Relaxed crystal structures

NaPrPb (P63/mmc), relaxed in r2SCAN:
{"group": "P6_3/mmc", "cell": {"a": 5.584, "c": 6.698}, "sites": [["Na", "2a", 0, 0, 0], ["Pr", "2c", "1/3", "2/3", 0.25], ["Pb", "2d", "1/3", "2/3", 0.75]]}

NaPrPb (Pnma), relaxed in r2SCAN:
{"group": "Pnma", "cell": {"a": 8.03, "b": 4.783, "c": 9.632}, "sites": [["Pr", "4c", 0.0496, 0.25, 0.6801], ["Na", "4c", 0.1337, 0.25, 0.0535], ["Pb", "4c", 0.2311, 0.25, 0.37]]}

K3Pt4Pb4 (I-43m), relaxed in r2SCAN:
{"group": "I-43m", "cell": {"a": 8.442}, "sites": [["K", "6b", 0, 0.5, 0.5], ["Pt", "8c", 0.1246, 0.1246, 0.1246], ["Pb", "8c", 0.3082, 0.3082, 0.3082]]}

Hg8Pb3 (P-1), relaxed in r2SCAN:
{"group": "P-1", "cell": {"a": 3.284, "b": 7.788, "c": 12.045, "alpha": 85.56, "beta": 82.67, "gamma": 86.77}, "sites": [["Hg", "2i", 0.2471, 0.6256, 0.9144], ["Hg", "2i", 0.2303, 0.1402, 0.5721], ["Hg", "2i", 0.2482, 0.1045, 0.2531], ["Hg", "2i", 0.5159, 0.7244, 0.1861], ["Pb", "1a", 0, 0, 0], ["Pb", "2i", 0.3016, 0.4349, 0.3814]]}

Tm2CdPb3 (Cmmm), relaxed in r2SCAN:
{"group": "Cmmm", "cell": {"a": 4.412, "b": 15.57, "c": 4.592}, "sites": [["Tm", "4i", 0, 0.3487, 0], ["Cd", "2c", 0.5, 0, 0.5], ["Pb", "2a", 0, 0, 0], ["Pb", "4j", 0, 0.1731, 0.5]]}

CdIn2Pb3 (Cmmm), relaxed in r2SCAN:
{"group": "Cmmm", "cell": {"a": 5.075, "b": 14.602, "c": 4.591}, "sites": [["In", "4i", 0, 0.3422, 0], ["Cd", "2c", 0.5, 0, 0.5], ["Pb", "2a", 0, 0, 0], ["Pb", "4j", 0, 0.172, 0.5]]}

Y2CdPb3 (Cmmm), relaxed in r2SCAN:
{"group": "Cmmm", "cell": {"a": 4.461, "b": 15.694, "c": 4.65}, "sites": [["Y", "4i", 0, 0.3499, 0], ["Cd", "2c", 0.5, 0, 0.5], ["Pb", "2a", 0, 0, 0], ["Pb", "4j", 0, 0.1738, 0.5]]}

NaLi2Pb3 (P6/mmm), relaxed in r2SCAN:
{"group": "P6/mmm", "cell": {"a": 6.48, "c": 4.562}, "sites": [["Li", "2c", "1/3", "2/3", 0], ["Na", "1a", 0, 0, 0], ["Pb", "3g", 0.5, 0, 0.5]]}

Li2BaPb3 (P6/mmm), relaxed in PBEsol:
{"group": "P6/mmm", "cell": {"a": 6.468, "c": 4.573}, "sites": [["Li", "2c", "1/3", "2/3", 0], ["Ba", "1a", 0, 0, 0], ["Pb", "3g", 0.5, 0, 0.5]]}
